Relaxed structures: P4/mmm FeNi(001) on Pm-3m CsPbF3(100)

4 cells of FeNi(001) on 1 of CsPbF3(100), with [010] along [010]; the film is strained by −3.9% and −3.9% in the plane and +4.3% along its normal. The learned potential PET-MAD placed the film on the substrate, for up to three pairs of terminations. DFT then relaxed up to 6 Å on each side of the interface, with the rest of the substrate held and the rest of the film rigid, and the same atoms of each slab alone.

The interface (4 Cs, 12 F, 16 Fe, 16 Ni and 4 Pb atoms), relaxed in r2SCAN+rVV10:
52
Lattice="4.8015 0 0 0 4.8015 0 0 0 46.08" pbc="T T F"
F 2.376 2.401 6.907
Cs 0.022 0.003 7.071
F 2.346 0.023 9.098
F 0.057 2.371 9.093
Pb 2.434 2.416 9.207
Cs 0 0 11.747
F 2.401 2.401 11.747
F 2.401 0 14.148
F 0 2.401 14.148
Pb 2.401 2.401 14.148
Cs 0 0 16.549
F 2.401 2.401 16.549
F 2.401 0 18.95
F 0 2.401 18.95
Pb 2.401 2.401 18.95
F 2.362 2.399 21.339
Cs 0 0.003 21.399
Pb 2.429 2.413 23.859
F 2.337 0.013 23.969
F 0.038 2.405 23.97
Fe 2.393 0.011 26.082
Fe 0.015 2.409 26.082
Fe 4.793 0.007 26.571
Fe 2.416 2.412 26.614
Ni 1.201 1.206 28.218
Ni 3.609 1.206 28.223
Ni 1.201 3.614 28.218
Ni 3.609 3.615 28.224
Fe 0.004 0.01 30.091
Fe 2.404 0.01 30.056
Fe 0.004 2.41 30.056
Fe 2.404 2.41 30.089
Ni 1.204 1.21 31.912
Ni 3.605 1.21 31.912
Ni 1.204 3.611 31.912
Ni 3.605 3.611 31.912
Fe 0.004 0.01 33.755
Fe 2.404 0.01 33.755
Fe 0.004 2.411 33.755
Fe 2.404 2.411 33.755
Ni 1.204 1.21 35.599
Ni 3.605 1.21 35.599
Ni 1.204 3.611 35.599
Ni 3.605 3.611 35.599
Fe 0.004 0.01 37.442
Fe 2.404 0.01 37.442
Fe 0.004 2.411 37.442
Fe 2.404 2.411 37.442
Ni 1.204 1.21 39.286
Ni 3.605 1.21 39.286
Ni 1.204 3.611 39.286
Ni 3.605 3.611 39.286

The slab of Pm-3m CsPbF3(100) alone (4 Cs, 12 F and 4 Pb atoms), relaxed in r2SCAN+rVV10:
20
Lattice="4.8015 0 0 0 4.8015 0 0 0 30.24" pbc="T T F"
F 2.376 2.401 6.745
Cs 0.022 0.003 6.909
F 2.346 0.023 8.936
F 0.057 2.371 8.931
Pb 2.434 2.416 9.044
Cs 0 0 11.585
F 2.401 2.401 11.585
F 2.401 0 13.986
F 0 2.401 13.986
Pb 2.401 2.401 13.986
Cs 0 0 16.387
F 2.401 2.401 16.387
F 2.401 0 18.787
F 0 2.401 18.787
Pb 2.401 2.401 18.787
Cs 0.004 0.008 21.158
F 2.406 2.402 21.286
F 2.401 0.003 23.091
F 0.01 2.411 23.094
Pb 2.401 2.406 23.495

The strained slab of P4/mmm FeNi(001) alone (16 Fe and 16 Ni atoms), relaxed in r2SCAN+rVV10:
32
Lattice="4.8015 0 0 0 4.8015 0 0 0 25.92" pbc="T T F"
Fe 2.371 0.046 6.522
Fe 4.771 0.046 6.522
Fe 2.371 2.447 6.522
Fe 4.771 2.447 6.522
Ni 1.17 1.246 8.35
Ni 3.571 1.246 8.35
Ni 1.17 3.647 8.35
Ni 3.571 3.647 8.35
Fe 2.371 0.046 10.193
Fe 4.771 0.046 10.193
Fe 2.371 2.447 10.193
Fe 4.771 2.447 10.193
Ni 1.17 1.246 12.038
Ni 3.571 1.246 12.038
Ni 1.17 3.647 12.038
Ni 3.571 3.647 12.038
Fe 2.371 0.046 13.882
Fe 4.771 0.046 13.882
Fe 2.371 2.447 13.882
Fe 4.771 2.447 13.882
Ni 1.17 1.246 15.725
Ni 3.571 1.246 15.725
Ni 1.17 3.647 15.725
Ni 3.571 3.647 15.725
Fe 2.371 0.046 17.569
Fe 4.771 0.046 17.569
Fe 2.371 2.447 17.569
Fe 4.771 2.447 17.569
Ni 1.17 1.246 19.412
Ni 3.571 1.246 19.412
Ni 1.17 3.647 19.412
Ni 3.571 3.647 19.412

The interface (4 Cs, 12 F, 16 Fe, 16 Ni and 4 Pb atoms), relaxed in r2SCAN+rVV10:
52
Lattice="4.8015 0 0 0 4.8015 0 0 0 46.08" pbc="T T F"
F 2.376 2.401 6.94
Cs 0.022 0.003 7.104
F 2.346 0.023 9.131
F 0.057 2.371 9.126
Pb 2.434 2.416 9.24
Cs 0 0 11.78
F 2.401 2.401 11.78
F 2.401 0 14.181
F 0 2.401 14.181
Pb 2.401 2.401 14.181
Cs 0 0 16.582
F 2.401 2.401 16.582
F 2.401 0 18.983
F 0 2.401 18.983
Pb 2.401 2.401 18.983
Cs 4.783 4.797 21.393
F 2.395 2.387 21.472
F 4.79 2.39 23.332
F 2.382 4.78 23.332
Pb 2.385 2.386 23.703
Ni 4.778 2.346 26.234
Ni 2.374 4.752 26.234
Ni 2.377 2.35 26.287
Ni 4.775 4.747 26.265
Fe 1.174 1.147 28.048
Fe 3.576 1.147 28.048
Fe 1.174 3.548 28.048
Fe 3.576 3.548 28.048
Ni 2.375 2.347 29.894
Ni 4.775 2.347 29.896
Ni 2.375 4.748 29.896
Ni 4.775 4.748 29.897
Fe 1.174 1.147 31.724
Fe 3.575 1.147 31.724
Fe 1.174 3.547 31.724
Fe 3.575 3.547 31.724
Ni 2.374 2.347 33.567
Ni 4.775 2.347 33.567
Ni 2.374 4.748 33.567
Ni 4.775 4.748 33.567
Fe 1.174 1.147 35.411
Fe 3.575 1.147 35.411
Fe 1.174 3.547 35.411
Fe 3.575 3.547 35.411
Ni 2.374 2.347 37.254
Ni 4.775 2.347 37.254
Ni 2.374 4.748 37.254
Ni 4.775 4.748 37.254
Fe 1.174 1.147 39.098
Fe 3.575 1.147 39.098
Fe 1.174 3.547 39.098
Fe 3.575 3.547 39.098

The strained slab of P4/mmm FeNi(001) alone (16 Fe and 16 Ni atoms), relaxed in r2SCAN+rVV10:
32
Lattice="4.8015 0 0 0 4.8015 0 0 0 25.92" pbc="T T F"
Ni 2.371 2.349 6.561
Ni 4.772 2.349 6.561
Ni 2.371 4.75 6.561
Ni 4.772 4.75 6.561
Fe 1.171 1.149 8.351
Fe 3.571 1.149 8.351
Fe 1.171 3.55 8.351
Fe 3.571 3.55 8.351
Ni 2.371 2.349 10.203
Ni 4.772 2.349 10.203
Ni 2.371 4.75 10.203
Ni 4.772 4.75 10.203
Fe 1.171 1.149 12.038
Fe 3.571 1.149 12.038
Fe 1.171 3.55 12.038
Fe 3.571 3.55 12.038
Ni 2.371 2.349 13.882
Ni 4.772 2.349 13.882
Ni 2.371 4.75 13.882
Ni 4.772 4.75 13.882
Fe 1.171 1.149 15.725
Fe 3.571 1.149 15.725
Fe 1.171 3.55 15.725
Fe 3.571 3.55 15.725
Ni 2.371 2.349 17.569
Ni 4.772 2.349 17.569
Ni 2.371 4.75 17.569
Ni 4.772 4.75 17.569
Fe 1.171 1.149 19.412
Fe 3.571 1.149 19.412
Fe 1.171 3.55 19.412
Fe 3.571 3.55 19.412

The interface (4 Cs, 12 F, 16 Fe, 16 Ni and 4 Pb atoms), relaxed in r2SCAN+rVV10:
52
Lattice="4.8015 0 0 0 4.8015 0 0 0 46.08" pbc="T T F"
Pb 2.391 2.399 7.082
F 2.389 0.003 7.492
F 4.801 2.4 7.492
F 2.397 2.399 9.29
Cs 4.796 4.801 9.431
F 2.401 0 11.781
F 0 2.401 11.781
Pb 2.401 2.401 11.781
Cs 0 0 14.181
F 2.401 2.401 14.181
F 2.401 0 16.582
F 0 2.401 16.582
Pb 2.401 2.401 16.582
Cs 0 0 18.983
F 2.401 2.401 18.983
F 0.171 2.402 20.939
F 2.321 4.798 21.02
Pb 2.438 2.401 21.304
Cs 4.782 0.004 23.162
F 1.684 2.413 23.768
Fe 1.806 2.416 25.799
Fe 4.301 0.004 26.31
Fe 1.898 0.014 26.385
Fe 4.211 2.404 26.374
Ni 0.684 1.23 28.089
Ni 3.047 1.227 28.099
Ni 0.684 3.586 28.088
Ni 3.046 3.59 28.097
Fe 4.266 0.008 29.902
Fe 1.863 0.007 29.951
Fe 1.869 2.408 29.955
Fe 4.271 2.409 29.954
Ni 0.668 1.208 31.782
Ni 3.068 1.208 31.782
Ni 0.668 3.609 31.782
Ni 3.068 3.609 31.782
Fe 1.868 0.008 33.625
Fe 4.269 0.008 33.625
Fe 1.868 2.409 33.625
Fe 4.269 2.409 33.625
Ni 0.668 1.208 35.469
Ni 3.068 1.208 35.469
Ni 0.668 3.609 35.469
Ni 3.068 3.609 35.469
Fe 1.868 0.008 37.312
Fe 4.269 0.008 37.312
Fe 1.868 2.409 37.312
Fe 4.269 2.409 37.312
Ni 0.668 1.208 39.156
Ni 3.068 1.208 39.156
Ni 0.668 3.609 39.156
Ni 3.068 3.609 39.156

The slab of Pm-3m CsPbF3(100) alone (4 Cs, 12 F and 4 Pb atoms), relaxed in r2SCAN+rVV10:
20
Lattice="4.8015 0 0 0 4.8015 0 0 0 30.24" pbc="T T F"
Pb 2.391 2.399 6.816
F 2.389 0.003 7.225
F 4.801 2.4 7.226
F 2.397 2.399 9.024
Cs 4.796 4.801 9.164
F 2.401 0 11.514
F 0 2.401 11.514
Pb 2.401 2.401 11.514
Cs 0 0 13.915
F 2.401 2.401 13.915
F 2.401 0 16.316
F 0 2.401 16.316
Pb 2.401 2.401 16.316
Cs 0 0 18.716
F 2.401 2.401 18.716
F 0.207 2.392 20.78
F 2.22 0 21.098
Pb 2.446 2.4 21.115
Cs 0.043 0.001 23.152
F 1.73 2.397 23.403
